Relaxed surfaces of CuInS2 (I-42d)

Miller indices refer to the conventional cell with roughly a = 5.5 Å, c = 11.1 Å. A slab's termination, or an adsorbate's site, needn't be the most stable one. Unless it was free, the lattice is the bulk crystal's, which may come from another functional.

A (101) slab (6 Cu, 6 In and 12 S atoms), relaxed in r2SCAN+rVV10 with the first 10 atoms held:
24
Lattice="5.496 0 0 -2.748 6.1895 0 0 0 28.6416" pbc="T T F"
S 1.374 5.531 11.622
Cu 2.748 3.749 12.095
S 1.534 1.897 12.71
Cu 2.748 0.045 13.326
S -1.374 4.453 13.798
In 0 2.529 14.557
S 3.962 0.677 15.173
In 2.748 5.014 15.788
S 1.374 3.091 16.547
Cu 2.748 1.309 17.019
S 1.281 4.296 7.456
Cu 2.757 5.7 8.053
Cu 2.446 2.944 8.748
S 1.497 0.801 8.901
In 0.129 4.958 9.516
S 4.03 3.162 10.272
In 0.007 1.244 10.868
S -1.238 5.648 17.644
Cu 0.064 3.855 18.291
S 4.215 1.999 18.664
In 2.733 6.184 19.568
In 2.367 2.396 20.189
S 1.126 4.459 20.22
S 1.371 0.653 21.452

A (102) slab (12 Cu, 12 In and 24 S atoms), relaxed in r2SCAN+rVV10:
48
Lattice="5.496 0 0 0 15.616 0 0 0 24.3268" pbc="T T F"
S 1.263 11.46 7.043
S 1.484 7.757 7.073
S 1.28 15.52 7.081
S 1.421 3.946 7.182
Cu 2.367 5.866 7.792
Cu 2.374 9.68 7.765
In 2.374 13.407 7.759
In 2.434 1.863 7.911
In 0.111 7.879 9.043
S 4.173 9.926 9.111
Cu 0.242 11.696 9.06
Cu 0.18 15.561 9.111
In 0.037 4.06 9.247
S 4.348 13.639 9.226
S 4 5.948 9.315
S 4.338 1.826 9.413
S 1.526 0.07 11.007
S 1.29 11.731 11.147
Cu 2.849 1.976 11.189
S 1.58 3.894 11.199
Cu 2.725 5.901 11.235
In 2.801 9.714 11.156
S 1.343 7.726 11.259
In 2.901 13.605 11.271
In 0.153 0.112 13.055
S 4.091 5.991 13.068
Cu 5.473 7.817 13.092
S 4.328 9.823 13.128
Cu 0.101 11.741 13.138
S 4.038 1.986 13.18
In 0.053 4.003 13.171
S 4.274 13.647 13.32
S 1.59 11.891 14.914
S 1.252 7.769 15.011
S 1.6 0.078 15.1
In 2.785 9.657 15.079
S 1.425 3.791 15.216
Cu 2.928 13.772 15.216
Cu 2.99 2.021 15.267
In 2.859 5.838 15.284
In 5.182 11.854 16.416
Cu 5.115 7.851 16.535
In 5.122 0.31 16.568
Cu 5.122 4.037 16.562
S 4.169 9.771 17.145
S 4.028 13.813 17.246
S 4.011 2.257 17.284
S 4.232 5.96 17.254

A (111) slab (12 Cu, 12 In and 24 S atoms), relaxed in r2SCAN+rVV10 with the first 19 atoms held:
48
Lattice="7.7725 0 0 -3.8863 11.7532 0 0 0 24.9913" pbc="T T F"
Cu 1.943 1.975 10.486
In 5.829 1.975 10.486
S 1.83 9.197 10.838
S -1.83 9.122 11.051
Cu 0 10.468 11.403
In 3.886 10.468 11.403
S 3.999 5.938 11.755
S -0.113 5.863 11.968
Cu -1.943 7.209 12.32
In 1.943 7.209 12.32
S 1.83 2.678 12.672
S 5.942 2.603 12.885
Cu 0 3.949 13.237
In 3.886 3.949 13.237
S 0.113 11.172 13.588
S 3.773 11.097 13.802
In 1.943 0.69 14.154
Cu 5.829 0.69 14.154
S -2.056 7.912 14.505
S 2.161 10.25 7.215
S -2.033 10.295 7.235
In 0.103 11.013 8.116
S 0.08 7.164 8.15
Cu 3.913 11.143 8.176
S 3.646 6.974 8.28
Cu 1.956 8.421 8.574
In -2.089 8.212 8.657
S 5.704 3.932 9.036
S 2.051 3.766 9.126
In 0.07 5.112 9.508
Cu 3.784 5.125 9.535
S 0.129 0.717 9.946
S 3.771 0.628 10.164
S 2.135 7.895 14.718
In 0.007 9.172 15.077
Cu 3.947 9.29 15.276
In -1.681 5.688 15.384
Cu 2.065 5.78 15.379
S 0.332 4.435 15.526
S 3.921 4.539 15.704
Cu 4.055 2.34 16.275
S 6.064 1.468 16.351
S 2.113 1.329 16.529
In 2.231 10.942 17.146
Cu -1.804 10.951 17.155
S 4.212 9.655 17.498
S 0.088 9.766 17.465
In 0.211 2.818 17.869
